Relaxed structures: Pmmn RuB2(110) on I-42d ZnGeAs2(110)

2 cells of RuB2(110) on 1 of ZnGeAs2(110), with [1-1-1] along [1-11]; the film is strained by +2.3% and −1.0% in the plane and −0.5% along its normal. The learned potential PET-MAD placed the film on the substrate, for up to three pairs of terminations. DFT then relaxed up to 6 Å on each side of the interface, with the rest of the substrate held and the rest of the film rigid, and the same atoms of each slab alone.

The interface (24 As, 40 B, 12 Ge, 20 Ru and 12 Zn atoms), relaxed in r2SCAN+rVV10:
108
Lattice="6.8673 0 0 -2.2105 6.5018 0 0 0 48" pbc="T T F"
As 1.345 3.976 6.687
As 5.852 0.654 6.921
Zn -0.749 3.065 7.46
Ge 1.511 6.154 7.483
Zn 2.263 3.311 8.909
As 2.325 0.848 9.034
Ge -2.172 6.493 9.018
As 4.605 4.05 9.058
As 5.754 0.795 11.042
Ge 5.752 3.236 11.046
As 1.192 4.051 11.021
Zn 1.238 6.501 11.056
Zn 0 0 13.04
As 2.3 0.815 13.042
Ge 2.328 3.251 13.04
As 4.626 4.062 13.037
Ge 3.434 0 15.039
As 5.731 0.811 15.042
Zn -1.105 3.251 15.039
As 1.195 4.066 15.037
Ge 0 0 17.038
As 2.297 0.811 17.036
Zn 2.328 3.251 17.038
As 4.629 4.066 17.041
Zn 3.434 0 19.038
As 5.734 0.815 19.035
Ge -1.105 3.251 19.038
As 1.192 4.062 19.04
Zn 0 0 21.037
As 2.3 0.815 21.04
Ge 2.328 3.251 21.037
As 4.626 4.062 21.035
Ge 3.434 0 23.037
As 5.731 0.811 23.039
Zn -1.105 3.251 23.037
As 1.195 4.066 23.034
Ge 0.015 0 25.027
As 2.303 0.829 25.026
Zn 2.333 3.257 25.018
As 4.626 4.07 25.049
As 5.755 0.838 27.016
Ge -1.091 3.257 27.04
As 1.173 4.099 26.976
Zn 1.254 6.492 26.995
As 4.524 4.18 28.937
As 2.448 0.866 29.02
Ge 2.127 3.271 29.049
Zn -0.04 0.174 29.051
B 1.402 0.151 30.823
B 3.74 3.35 30.928
B -0.197 2.627 31.044
B 2.148 5.906 31.052
Ru -1.284 4.428 31.326
Ru 6.141 0.617 31.449
Ru 3.292 1.18 31.38
Ru 1.593 3.853 31.372
B 5.028 2.404 31.725
B 3.438 4.931 31.745
B 0.462 5.657 31.69
B 1.108 1.657 31.772
B 3.048 0.272 33.295
B 0.152 1.016 33.322
B 5.38 3.534 33.285
B 2.479 4.272 33.302
Ru 4.873 1.504 33.788
Ru 1.925 2.134 33.778
Ru 0.346 4.744 33.761
Ru 4.258 5.385 33.774
B 1.449 0.086 34.243
B -0.194 2.601 34.242
B 3.774 3.343 34.238
B 2.139 5.853 34.236
B 1.782 1.194 35.724
B 5.742 1.93 35.724
B 4.111 4.445 35.724
B 1.203 5.181 35.724
Ru 3.625 2.397 36.192
Ru 0.664 3.033 36.188
Ru -0.914 5.648 36.192
Ru 2.992 6.284 36.188
B 3.084 0.253 36.656
B 0.177 0.985 36.656
B 5.412 3.504 36.656
B 2.505 4.236 36.656
B 0.525 2.093 38.138
B 4.48 2.825 38.138
B 2.853 5.344 38.138
B -0.059 6.076 38.138
Ru 0.046 0.048 38.572
Ru 3.937 0.683 38.568
Ru 2.374 3.299 38.572
Ru -0.602 3.934 38.568
B 1.824 1.163 39.072
B 5.781 1.893 39.073
B 4.152 4.413 39.072
B 1.242 5.144 39.073
B 0.854 0.472 40.709
B -0.746 3.034 40.71
B 3.182 3.723 40.709
B 1.582 6.285 40.71
Ru 5.629 0.976 40.956
Ru 2.644 1.6 40.959
Ru 1.09 4.227 40.956
Ru 4.972 4.851 40.959
B 0.594 2.077 41.335
B 4.517 2.76 41.331
B 2.922 5.328 41.335
B -0.022 6.011 41.331

The slab of I-42d ZnGeAs2(110) alone (24 As, 12 Ge and 12 Zn atoms), relaxed in r2SCAN+rVV10:
48
Lattice="6.8673 0 0 -2.2105 6.5018 0 0 0 35.84" pbc="T T F"
As 1.345 3.976 6.567
As 5.852 0.654 6.801
Zn -0.749 3.065 7.34
Ge 1.511 6.154 7.363
Zn 2.263 3.311 8.789
As 2.325 0.848 8.914
As 4.605 4.05 8.938
Ge -2.172 6.493 8.898
As 5.754 0.795 10.922
Ge 5.752 3.236 10.926
As 1.192 4.051 10.901
Zn 1.238 6.501 10.936
Zn 0 0 12.92
As 2.3 0.815 12.922
Ge 2.328 3.251 12.92
As 4.626 4.062 12.917
Ge 3.434 0 14.919
As 5.731 0.811 14.922
Zn -1.105 3.251 14.919
As 1.195 4.066 14.917
Ge 0 0 16.919
As 2.297 0.811 16.916
Zn 2.328 3.251 16.919
As 4.629 4.066 16.921
Zn 3.434 0 18.918
As 5.734 0.815 18.915
Ge -1.105 3.251 18.918
As 1.192 4.062 18.92
Zn 0 0 20.917
As 2.3 0.815 20.92
Ge 2.328 3.251 20.917
As 4.626 4.062 20.915
Ge 3.434 0 22.916
As 5.731 0.811 22.919
Zn -1.105 3.251 22.916
As 1.195 4.066 22.914
As 2.296 0.803 24.936
Zn 2.353 3.257 24.903
As 4.656 4.053 24.921
Ge 4.651 6.489 24.901
As 5.726 0.804 26.894
Ge -1.066 3.242 26.928
As 1.214 4.121 26.928
Zn 3.38 0.093 27.047
Ge 2.612 2.917 28.465
Zn -1.825 6.313 28.476
As 4.755 3.914 29.019
As 2.461 0.744 29.278

The strained slab of Pmmn RuB2(110) alone (40 B and 20 Ru atoms), relaxed in r2SCAN+rVV10:
60
Lattice="6.8673 0 0 -2.2105 6.5018 0 0 0 24" pbc="T T F"
B 1.394 0.119 6.842
B -0.207 2.676 6.842
B 3.722 3.37 6.842
B 2.121 5.927 6.842
Ru 6.195 0.603 7.226
Ru 3.207 1.227 7.224
Ru 1.656 3.854 7.226
Ru -1.331 4.478 7.224
B 1.121 1.731 7.465
B 5.045 2.417 7.461
B 3.449 4.982 7.464
B 0.506 5.668 7.461
B 3.058 0.312 9.105
B 0.146 1.043 9.105
B 5.386 3.563 9.105
B 2.474 4.294 9.105
Ru 4.892 1.522 9.611
Ru 1.923 2.167 9.604
Ru 0.353 4.773 9.611
Ru 4.251 5.417 9.604
B 1.45 0.117 10.041
B -0.184 2.627 10.04
B 3.779 3.368 10.041
B 2.144 5.878 10.04
B 1.789 1.223 11.534
B 5.749 1.959 11.535
B 4.117 4.474 11.534
B 1.21 5.21 11.535
Ru 3.631 2.426 12.003
Ru 0.67 3.062 11.998
Ru -0.907 5.677 12.003
Ru 2.999 6.313 11.998
B 3.091 0.282 12.467
B 0.183 1.014 12.466
B 5.419 3.533 12.467
B 2.512 4.265 12.466
B 0.531 2.122 13.949
B 4.487 2.854 13.949
B 2.86 5.373 13.949
B -0.052 6.105 13.949
Ru 0.052 0.077 14.382
Ru 3.944 0.712 14.379
Ru 2.381 3.328 14.382
Ru -0.595 3.963 14.379
B 1.831 1.192 14.883
B 5.787 1.922 14.883
B 4.159 4.442 14.883
B 1.248 5.173 14.883
B 0.86 0.501 16.52
B -0.74 3.063 16.52
B 3.189 3.752 16.52
B 1.589 6.314 16.52
Ru 5.635 1.005 16.767
Ru 2.65 1.629 16.769
Ru 1.096 4.256 16.767
Ru 4.979 4.88 16.769
B 0.601 2.106 17.145
B 4.523 2.789 17.142
B 2.929 5.357 17.145
B -0.016 6.04 17.142
